Relaxed point defects in TiNb2O7 (P1)

Each is one defect in a periodic cell, named by the atoms that it adds and removes. Nearby atoms may have rearranged, and its site needn't be the most stable one. Unless it was free, the lattice is the bulk crystal's, which may come from another functional.

Nb in place of one O atom (Nb25O83Ti12, charge +7), loosely relaxed in r2SCAN:
120
Lattice="-5.6989 10.2216 0.0163 0.0029 -6.044 10.3034 9.4928 10.2189 0.0206" pbc="T T T"
O -1.924 4.324 0.086
Ti -1.891 6.536 0.126
Ti -5.58 10.259 0.127
Nb -1.865 10.252 0.07
Ti 1.865 10.256 0.066
Nb 0.027 3.919 0.23
Nb 5.588 10.274 0.153
Nb -1.863 14.072 0.185
Nb 5.68 14.117 0.29
O 1.936 6.238 1.747
O 0.071 0.403 1.818
O 5.865 6.322 1.791
O 1.853 10.581 1.813
O 1.885 13.592 1.78
O 3.603 16.473 1.84
O -1.916 6.362 1.88
O -1.909 10.555 1.855
O 5.604 10.662 1.905
O 0.047 3.672 2.008
O 4.033 3.785 1.997
O 5.449 13.951 2.11
Nb 5.517 6.824 3.532
O 2.279 8.286 3.541
O -5.13 8.484 3.483
O 5.076 8.544 3.486
Nb 1.923 6.471 3.6
Nb 1.772 13.629 3.609
Nb 3.951 16.964 3.583
O -2.185 8.442 3.673
Nb 1.763 10.13 3.733
Nb -0.189 0.123 3.761
O 3.865 5.872 3.796
O 0.028 6.098 3.812
Nb -1.906 6.671 3.832
O -0.023 9.914 3.837
O 7.534 9.891 3.762
Ti 3.74 3.83 3.921
O 1.943 4.187 3.864
O -1.866 4.4 3.908
O -3.844 5.928 3.853
Nb -2.049 10.503 3.871
Nb 5.526 10.532 3.948
O 3.731 10.874 3.948
O 1.859 0.553 3.973
O 7.57 6.974 3.953
O -1.462 12.317 4.047
Ti 5.922 14.071 3.99
Nb -0.004 3.792 4.086
O -0.405 2.005 4.175
O 6.156 12.293 4.171
O 6.177 4.627 4.302
O 1.473 12.068 4.429
O 3.115 14.728 4.446
Nb 7.523 5.799 5.491
O 1.974 6.582 5.676
O -0.04 -0.218 5.84
O -3.986 4.019 5.81
O 3.905 4 5.82
O -1.894 6.603 5.811
O 9.288 6.65 5.795
O 5.838 6.656 5.845
O 1.983 9.905 5.846
O 0.091 4.079 5.928
O 5.691 9.946 5.886
O -1.9 10.035 5.866
O 7.595 5.773 7.488
Nb 1.876 6.459 7.468
O 1.942 12.334 7.54
Nb 3.812 -0.081 7.641
Nb -0.008 0.141 7.612
Nb 3.818 3.748 7.625
Nb -3.771 3.761 7.618
Ti -1.805 6.472 7.574
Nb 1.934 10.369 7.574
O -0.016 2.045 7.738
Ti 0.02 3.845 7.738
O 0.013 6.034 7.717
O 3.853 6.042 7.712
O -3.767 6.082 7.685
Nb 5.732 10.155 7.691
Nb 0.139 -3.716 7.76
O 3.793 1.94 7.815
Ti 5.588 6.463 7.809
O 5.755 12.161 7.765
O 1.923 4.305 7.943
O -1.885 4.316 7.952
O 5.753 4.269 8.05
O 1.928 8.282 8.103
O 3.786 14.495 8.056
O 0.001 -1.921 8.164
O -1.895 0.088 8.238
O 1.901 0.117 8.211
Ti 7.628 3.767 8.173
O -1.833 8.239 8.176
O 5.698 8.224 8.23
O 0.037 10.404 8.175
O 3.83 10.407 8.239
O 1.919 6.216 9.735
O -0.077 -3.96 9.787
O -3.785 4.227 9.783
O 0.03 4.183 9.771
O 3.772 4.214 9.834
O -1.855 6.247 9.84
O 5.771 6.256 9.833
O 1.918 10.288 9.919
O 0.016 -0.018 10.048
O 3.833 0 10.006
O 7.628 4.115 9.96
O 5.683 10.191 10.101
Ti 5.727 0.501 10.246
O -1.903 2.293 10.23
Nb 1.915 8.015 10.21
O 0.054 8.564 10.235
O 1.936 -1.795 10.27
Ti 1.93 0.566 10.256
O 1.918 2.332 10.256
O 5.701 2.304 10.259
O 3.792 8.517 10.262
Ti 3.786 10.779 10.299
O 3.849 12.546 10.305

Nb in place of one O atom (Nb25O83Ti12, charge -1), loosely relaxed in r2SCAN:
120
Lattice="-5.6989 10.2216 0.0163 0.0029 -6.044 10.3034 9.4928 10.2189 0.0206" pbc="T T T"
Nb -1.895 10.241 0.043
O 0.007 14.516 0.038
Ti -1.88 6.521 0.125
O 5.693 8.264 0.052
Nb 0.008 3.872 0.162
Ti 5.718 6.361 0.154
Nb -1.928 14.062 0.16
Nb 1.942 14.055 0.169
Nb 5.699 14.16 0.168
O -0.067 0.311 1.738
O 1.848 10.539 1.733
O 1.904 6.301 1.787
O 5.683 10.457 1.849
O -1.872 10.607 1.84
O 3.752 16.558 1.81
O -1.852 6.345 1.864
O 5.738 6.346 1.9
O 0.031 3.718 1.972
O 3.743 3.692 1.954
O 1.98 13.903 1.974
O 5.681 14.04 1.989
O 0.176 -1.879 3.615
O 2.074 8.34 3.591
O -2.032 8.392 3.621
Nb 1.822 10.291 3.638
Nb -0.099 0.06 3.655
Nb 1.93 6.501 3.686
O 5.539 8.383 3.665
Nb 3.818 16.715 3.703
O 5.702 4.336 3.782
O -3.789 5.998 3.818
O 3.807 5.976 3.82
O 0.017 6.068 3.832
O 7.608 6.066 3.846
Nb -1.973 10.429 3.841
Nb 5.609 10.407 3.751
O 1.865 0.227 3.888
Ti 3.838 3.865 3.915
O -1.89 4.348 3.909
O 1.928 4.299 3.929
Nb -1.913 6.59 3.855
Nb 5.686 6.582 3.864
O -0.021 10.111 3.92
O 7.568 10.113 3.949
Ti 5.726 14.07 3.922
Nb -0.009 3.822 4.05
O 3.744 10.462 3.956
O 3.804 14.525 3.956
O -0.13 1.997 4.128
O 3.939 2.071 4.131
O 5.845 12.308 4.073
Nb 1.874 14.038 4.058
O 1.746 12.209 4.158
O -3.795 4.069 5.828
O 4.018 4.102 5.798
O -1.887 6.624 5.824
O 1.913 6.635 5.754
O 5.723 6.688 5.829
O 1.894 10.028 5.841
O 3.784 16.865 5.788
O 0.008 -0.141 5.851
O 0.03 4.116 5.937
O -1.954 10.008 5.871
O 5.671 10.07 5.883
O 1.734 14.361 5.925
Nb -0.006 -3.696 7.563
Nb 3.752 -0.037 7.648
Nb -0.018 0.159 7.616
Nb -3.805 3.87 7.624
Nb 3.994 4.079 7.628
Ti -1.894 6.476 7.606
Nb 1.875 6.478 7.569
Ti 5.715 6.591 7.601
Nb 1.948 10.283 7.603
O 3.797 2.002 7.695
Ti 0.035 3.892 7.723
Ti 7.482 4.07 7.719
Nb 5.719 10.254 7.661
O 1.935 12.316 7.702
O 0.026 2.092 7.756
O -3.787 6.073 7.758
O -0.024 6.097 7.781
O 7.558 6.093 7.789
O 3.856 6.152 7.764
O 5.711 12.25 7.821
O -1.881 4.328 8.03
O 1.903 4.351 8.023
O 3.787 14.567 8.041
O -0.013 -1.893 8.155
O 1.874 0.138 8.23
O -1.885 0.191 8.212
O -1.97 8.229 8.178
O 1.973 8.274 8.18
O 5.737 8.355 8.246
O 0.004 10.114 8.156
O 3.835 10.394 8.243
Nb 5.714 2.071 8.356
O 0.02 4.196 9.797
O 3.784 4.265 9.801
O 7.608 4.255 9.774
O -1.9 6.242 9.845
O -0.005 -3.953 9.852
O -3.809 4.205 9.852
O 1.92 6.241 9.862
O 5.707 6.317 9.93
O 0.016 0.046 10.034
O 3.809 -0.016 10
O 1.901 10.235 10.016
O 5.706 10.31 10.094
O 1.894 -1.697 10.237
O 1.95 2.313 10.209
Nb 5.702 4.303 10.226
O 3.756 12.557 10.223
O -1.879 -1.642 10.273
Ti 1.895 0.528 10.308
O -1.874 2.302 10.277
Ti 1.899 4.178 10.25
Ti 9.481 4.201 10.278
O 3.812 8.56 10.253
Ti 3.8 10.776 10.32

Nb in place of one O atom (Nb25O83Ti12, charge +2, atomic moments summing to 0.9 μB), loosely relaxed in r2SCAN:
120
Lattice="-5.6989 10.2216 0.0163 0.0029 -6.044 10.3034 9.4928 10.2189 0.0206" pbc="T T T"
Ti 0.021 0.044 0.02
Ti 1.887 10.258 0.028
Nb 1.903 14.1 0.044
Ti -1.889 6.518 0.114
Nb -1.879 10.251 0.072
Nb 5.684 10.27 0.088
Nb 0.02 3.912 0.204
Nb -1.891 14.091 0.18
Nb 5.678 14.129 0.213
O 3.864 16.521 1.744
O -0.035 0.356 1.77
O -1.885 6.305 1.848
O 1.904 6.265 1.762
O 5.613 6.318 1.764
O 1.855 10.624 1.788
O -1.881 10.601 1.865
O 5.71 10.582 1.879
O 1.889 13.945 1.921
O 0.018 3.711 1.996
O 3.886 3.734 1.984
O 5.6 13.958 2.021
O 2.099 8.32 3.51
O 0.179 -1.872 3.557
O 7.591 6.102 3.646
Nb 1.913 6.474 3.648
O -2.029 8.381 3.609
O 5.53 8.39 3.617
Nb 3.886 16.737 3.617
Nb -0.099 0.071 3.693
Nb 5.614 6.588 3.658
Nb 1.809 10.225 3.685
O 3.795 5.938 3.817
O -3.77 5.952 3.797
O 0.012 6.042 3.819
Nb -1.897 6.585 3.842
Nb 1.883 13.896 3.836
O 1.863 0.211 3.948
Ti 3.828 3.842 3.936
O -1.901 4.319 3.932
O 1.927 4.274 3.887
O -0.02 10.076 3.94
O 7.565 10.058 3.938
Nb -1.983 10.414 3.863
Nb 5.615 10.433 3.902
O 3.763 10.45 3.965
Ti 5.742 14.087 3.977
O 3.977 2.061 4.117
Nb -0.004 3.808 4.074
O 5.755 4.353 4.075
O 5.857 12.296 4.144
O 3.745 14.544 4.075
O -0.151 1.988 4.159
O 1.768 12.161 4.312
O 1.902 6.676 5.719
Nb 7.616 5.874 5.764
O -1.883 6.608 5.821
O 5.75 6.617 5.842
O 1.907 9.929 5.848
O 3.813 16.898 5.774
O -0.019 -0.179 5.856
O 3.752 4.041 5.852
O -3.806 4.063 5.86
O -1.93 10.001 5.884
O 5.694 9.991 5.902
O 0.066 4.096 5.955
Nb 1.875 6.516 7.526
O 1.91 12.331 7.462
Nb -0.006 0.155 7.615
Nb 3.792 3.795 7.648
Ti -1.848 6.473 7.598
Nb 1.901 10.388 7.57
Nb 0.095 -3.696 7.706
Nb 3.798 -0.056 7.66
Nb -3.77 3.808 7.659
Ti 0.014 3.878 7.741
O 3.795 6.053 7.746
Ti 5.618 6.474 7.741
Nb 5.719 10.186 7.698
O 3.792 1.967 7.793
O -0.007 2.075 7.773
Ti 7.603 3.858 7.839
O 0 6.048 7.767
O -3.737 6.056 7.763
O 5.726 12.195 7.807
O 7.567 6.113 7.856
O -1.87 4.319 8.038
O 1.896 4.333 8.05
O 5.71 4.311 8.004
O 3.797 14.539 8.038
O 0.004 -1.884 8.157
O -1.894 0.134 8.204
O 1.901 0.158 8.21
O -1.868 8.25 8.169
O 1.901 8.318 8.155
O 5.679 8.259 8.189
O 0.013 10.406 8.175
O 3.796 10.416 8.201
O 0.049 -3.934 9.849
O -3.804 4.21 9.839
O 0.025 4.194 9.824
O 3.796 4.205 9.849
O 7.61 4.251 9.804
O 1.904 6.264 9.843
O -1.873 6.262 9.864
O 5.654 6.278 9.86
O 0.011 0.021 10.033
O 3.802 0.016 9.979
O 5.7 10.226 10.023
O 1.9 10.299 9.983
O 1.924 -1.719 10.242
O 5.735 2.314 10.219
O 3.784 8.54 10.224
O 0.017 8.561 10.225
O 3.774 12.58 10.226
O -1.904 -1.708 10.283
Ti 5.705 0.497 10.295
Ti 1.911 0.56 10.288
O -1.901 2.299 10.283
O 1.919 2.344 10.272
Ti 3.784 10.796 10.268

Nb in place of one O atom (Nb25O83Ti12, charge +4, atomic moments summing to 0.9 μB), loosely relaxed in r2SCAN:
120
Lattice="-5.6989 10.2216 0.0163 0.0029 -6.044 10.3034 9.4928 10.2189 0.0206" pbc="T T T"
Ti -0.02 0.2 0.014
Ti 1.864 6.602 0.016
Ti 1.794 10.244 0.02
Nb -1.964 14.076 0.036
Ti 5.66 6.425 0.115
Ti -1.968 6.517 0.113
Nb -1.95 10.246 0.072
Nb 5.672 13.979 0.106
Ti 3.748 16.598 0.135
Nb -0.041 3.935 0.177
O 5.7 8.269 0.194
Nb 5.692 10.136 0.182
Nb 1.845 14.03 0.167
O -0.122 0.269 1.745
O 5.622 6.132 1.833
O -1.928 6.338 1.842
O 1.923 6.252 1.779
O 1.844 10.578 1.766
O -1.92 10.687 1.845
O 3.692 16.686 1.844
O 3.783 3.618 1.878
O 5.61 10.863 1.906
O 5.696 13.855 1.927
O 0.016 3.777 1.957
O 1.82 13.913 1.963
O 5.497 8.428 3.352
O 2.05 8.339 3.558
O -2.067 8.463 3.649
O 0.198 -1.857 3.653
Nb -0.162 0.065 3.736
Ti 3.814 3.887 3.668
Nb 1.904 6.509 3.665
Nb 5.655 6.663 3.735
Nb 1.759 10.287 3.668
O 1.825 0.33 3.837
O -3.813 6.022 3.795
O -0.011 6.091 3.816
O 7.552 6.106 3.847
Nb -1.936 6.665 3.811
Nb 5.541 10.479 3.816
Ti 5.696 14.087 3.828
O 3.79 14.585 3.763
Nb 3.801 16.748 3.807
O 1.932 4.294 3.942
O -1.926 4.367 3.894
O 3.796 5.932 3.899
O 7.507 10.079 3.916
O -0.076 10.164 3.875
Nb -2.032 10.557 3.862
O 5.669 4.344 3.986
Nb 1.857 14.042 4.027
O -0.229 2.024 4.053
Nb -0.054 3.847 4.058
O 3.708 10.407 4.099
O 1.755 12.22 4.136
O 5.771 12.335 4.23
O 3.891 2.198 4.311
O 1.878 6.644 5.745
O 5.638 7.002 5.699
O -0.011 -0.082 5.846
O -3.904 4.17 5.765
O -1.929 6.62 5.81
O 3.708 16.876 5.814
O 0.044 4.092 5.945
O 1.712 9.973 5.85
O 5.728 9.97 5.87
O -2.008 10.06 5.864
O 2.177 14.236 5.908
O 5.496 4.437 6.813
Ti 5.583 6.604 7.38
Nb -3.755 4.04 7.53
Nb 1.856 6.449 7.537
Nb -0.073 -3.63 7.593
Nb 3.728 0.06 7.627
Nb -0.026 0.225 7.615
O 3.855 2.084 7.609
Ti -1.876 6.53 7.56
Nb 1.736 10.185 7.606
Nb 5.747 10.181 7.637
Ti 0.034 3.915 7.729
Nb 7.212 4.04 7.695
O 3.797 6.007 7.699
O 7.44 6.079 7.735
O 1.83 12.247 7.736
O 5.564 12.256 7.669
O -0.048 2.11 7.802
O -3.858 6.116 7.757
O -0.033 6.072 7.771
Nb 4.011 3.889 7.959
O -1.882 4.339 7.996
O 1.918 4.328 8.042
O 3.704 14.439 8.016
O -0.064 -1.86 8.113
O -1.925 8.304 8.126
O 3.727 10.481 8.108
O -1.929 0.195 8.184
O 1.867 0.217 8.217
O 1.914 8.273 8.16
O 5.582 8.297 8.166
O -0.074 10.386 8.222
Ti 3.705 12.448 8.213
O 7.537 4.157 9.748
O -0.107 -3.955 9.816
O -3.884 4.237 9.828
O -0.041 4.215 9.827
O 1.919 6.219 9.848
O 5.64 6.187 9.776
O -1.965 6.255 9.764
O 3.78 4.129 9.915
O -0.043 0.024 10.03
O 3.76 0.016 9.981
O 1.858 10.194 10.021
O 5.635 10.241 10.009
O 3.741 12.485 10.011
O -1.948 -1.682 10.212
O 1.855 -1.717 10.175
O 1.863 2.332 10.239
O -0.044 8.482 10.193
O -1.987 2.312 10.278
O 3.765 8.545 10.291

Nb in place of one O atom (Nb25O83Ti12, charge +6, atomic moments summing to 0.8 μB), loosely relaxed in r2SCAN:
120
Lattice="-5.6989 10.2216 0.0163 0.0029 -6.044 10.3034 9.4928 10.2189 0.0206" pbc="T T T"
O -1.923 4.332 0.08
Ti -1.895 6.542 0.125
Ti -5.62 10.256 0.093
Nb -1.877 10.259 0.064
Ti 1.876 10.259 0.06
Nb 5.633 10.27 0.126
Nb 0.027 3.935 0.238
Nb -1.866 14.08 0.187
Nb 5.674 14.132 0.286
O 0.027 0.35 1.802
O 1.946 6.24 1.751
O 5.815 6.335 1.765
O -1.903 10.564 1.85
O 1.853 10.586 1.806
O 1.864 13.63 1.797
O 3.656 16.504 1.804
O -1.921 6.358 1.877
O 5.66 10.619 1.891
O 0.052 3.688 2.015
O 4.021 3.782 1.996
O 5.453 13.959 2.103
Nb 5.572 6.781 3.545
O 2.287 8.291 3.535
O 5.129 8.511 3.546
Nb 1.936 6.475 3.609
O -5.184 8.432 3.577
Nb 1.778 13.65 3.639
Nb 3.898 16.894 3.589
Nb -0.18 0.088 3.746
O -2.189 8.43 3.674
Nb 1.762 10.139 3.726
O 3.868 5.877 3.812
O 0.032 6.097 3.807
Nb -1.918 6.658 3.832
O -0.027 9.901 3.823
O 7.539 9.878 3.79
O 1.862 0.518 3.94
Ti 3.766 3.844 3.931
O 1.957 4.19 3.871
O -1.857 4.386 3.91
O -3.845 5.916 3.861
O 7.568 6.825 3.907
Nb -2.039 10.499 3.864
Nb 5.536 10.512 3.929
O 3.74 10.839 3.915
Ti 5.923 14.07 3.984
Nb 0.012 3.785 4.093
O -1.471 12.315 4.056
O 6.147 12.287 4.15
O -0.363 1.994 4.163
O 6.123 4.597 4.26
O 1.498 12.056 4.428
O 3.167 14.752 4.36
Nb 7.526 5.722 5.627
O 1.958 6.599 5.683
O -0.035 -0.19 5.848
O -3.965 4.007 5.808
O 3.878 4.001 5.832
O -1.881 6.601 5.813
O 9.282 6.609 5.84
O 1.978 9.877 5.835
O 0.099 4.083 5.937
O 5.84 6.614 5.884
O -1.908 10.041 5.863
O 5.692 9.971 5.887
Nb 1.877 6.464 7.476
O 1.937 12.307 7.502
Nb 3.807 -0.074 7.639
Nb -0.007 0.158 7.616
Nb -3.777 3.775 7.617
Nb 3.816 3.756 7.638
O 7.587 5.894 7.627
Ti -1.809 6.476 7.576
Nb 1.928 10.359 7.559
Ti 0.018 3.86 7.749
O 0.01 6.038 7.735
O 3.839 6.047 7.723
O -3.761 6.083 7.689
Nb 5.734 10.172 7.688
Nb 0.141 -3.688 7.781
O 3.797 1.944 7.818
O -0.017 2.062 7.757
Ti 5.584 6.486 7.823
O 5.748 12.173 7.785
Ti 7.62 3.778 8.046
O -1.886 4.323 7.962
O 1.918 4.311 7.969
O 5.738 4.284 8.036
O 3.787 14.513 8.024
O 1.924 8.28 8.111
O 0.021 -1.891 8.18
O -1.892 0.099 8.237
O 1.901 0.134 8.214
O -1.846 8.244 8.171
O 5.684 8.248 8.237
O 0.031 10.393 8.161
O 3.824 10.401 8.219
O -0.051 -3.943 9.81
O -3.8 4.227 9.783
O 0.026 4.186 9.784
O 3.788 4.211 9.84
O 1.919 6.221 9.755
O -1.865 6.255 9.844
O 7.626 4.165 9.884
O 5.744 6.274 9.851
O 1.914 10.284 9.913
O 3.831 0.005 9.994
O 0.014 0 10.061
O 5.683 10.206 10.087
Ti 5.727 0.503 10.235
O -1.91 2.298 10.235
O 5.723 2.304 10.223
Nb 1.911 8.018 10.229
O 0.046 8.564 10.224
O 1.936 -1.773 10.271
Ti 1.932 0.569 10.264
O 1.922 2.335 10.26
O 3.785 8.525 10.26
Ti 3.782 10.787 10.267
O 3.821 12.553 10.253

Nb in place of one Ti atom (Nb25O84Ti11, charge +1), loosely relaxed in r2SCAN:
120
Lattice="-5.6989 10.2216 0.0163 0.0029 -6.044 10.3034 9.4928 10.2189 0.0206" pbc="T T T"
Nb -0.004 0.04 0.055
Nb 0.018 3.909 0.147
Ti -1.906 6.513 0.119
Ti 5.711 6.501 0.114
Nb -1.845 10.242 0.056
Nb 5.661 10.232 0.054
Nb -1.905 14.087 0.143
Nb 5.699 14.075 0.134
Nb 1.903 14.079 0.153
O 1.87 6.301 1.78
O 5.72 6.323 1.848
O 1.849 10.57 1.778
O 3.781 16.492 1.798
O -0.04 0.365 1.85
O 3.794 3.706 1.944
O -1.881 6.326 1.85
O -1.848 10.585 1.852
O 5.696 10.581 1.852
O 0.015 3.727 1.952
O 1.916 13.929 1.965
O 5.693 13.922 1.954
O -5.49 8.339 3.529
O 2.118 8.341 3.569
O -2.045 8.389 3.615
O 5.537 8.389 3.613
Nb 1.931 6.503 3.673
Nb 1.807 10.27 3.695
Nb 3.828 16.719 3.697
O -3.785 5.968 3.81
O 3.811 5.966 3.809
O 0.011 6.069 3.828
O 7.609 6.07 3.823
Nb 5.685 6.594 3.846
Nb -0.088 0.02 3.857
O 1.883 0.234 3.949
Ti 3.839 3.863 3.871
O -1.893 4.34 3.897
O 1.919 4.295 3.866
O 5.703 4.341 3.899
Nb -1.908 6.595 3.853
Nb -1.96 10.43 3.863
Nb 5.605 10.428 3.861
Ti 5.737 14.081 3.875
O 3.819 14.519 3.881
Nb -0.005 3.818 4.015
O -0.015 10.049 3.973
O 7.565 10.05 3.971
O 3.758 10.461 3.988
Nb 1.89 14.03 4.021
O -0.153 1.99 4.113
O 3.992 2.072 4.084
O 1.741 12.213 4.13
O 5.881 12.29 4.095
O 1.898 6.666 5.742
O -3.828 4.028 5.798
O 3.765 4.03 5.807
O -1.891 6.621 5.825
O 5.714 6.621 5.819
O 3.797 16.915 5.756
O 0.014 -0.195 5.894
O 0.056 4.084 5.917
O -1.93 10.036 5.897
O 5.677 10.033 5.894
O 1.897 10.061 5.872
O 1.96 14.313 5.925
Nb -0.004 -3.68 7.535
Nb -3.783 3.841 7.587
Nb 3.8 3.837 7.602
Ti -1.884 6.483 7.603
Nb 1.897 6.533 7.559
Ti 5.714 6.477 7.594
Nb 1.893 10.383 7.631
Nb 3.815 -0.015 7.673
Nb -0.004 0.184 7.678
Ti 0.013 3.918 7.691
Ti 7.593 3.897 7.672
O -3.784 6.05 7.731
O 3.819 6.052 7.732
Nb 5.703 10.204 7.688
O 3.801 1.997 7.789
O -0.001 2.092 7.757
O 7.593 6.05 7.756
O -0.01 6.052 7.756
O 5.698 12.22 7.809
O 1.907 12.31 7.773
O -1.881 4.323 8.008
O 1.897 4.338 8.026
O 5.71 4.317 8.006
O 3.796 14.555 8.052
O 0.006 -1.894 8.154
O -1.9 0.165 8.201
O 1.907 0.179 8.233
O -1.897 8.262 8.167
O 1.903 8.325 8.162
O 5.71 8.257 8.163
O 0 10.377 8.204
O 3.805 10.383 8.229
O 0.006 -3.939 9.847
O -3.791 4.211 9.835
O 0.026 4.195 9.804
O 3.784 4.206 9.838
O 7.601 4.202 9.805
O 5.714 6.245 9.829
O -1.899 6.252 9.834
O 1.9 6.254 9.852
O 0.005 0.047 10
O 3.808 0.017 10.022
O 1.905 10.242 10.029
O 5.695 10.222 10.035
O -1.891 -1.67 10.249
O 1.909 -1.691 10.228
O 1.916 2.345 10.245
O 3.806 8.517 10.238
Ti 1.917 0.567 10.307
O -1.913 2.301 10.269
O 5.714 2.293 10.267
Ti 1.898 4.218 10.317
O 0.003 8.54 10.265
Ti 3.791 10.698 10.329
O 3.806 12.516 10.292
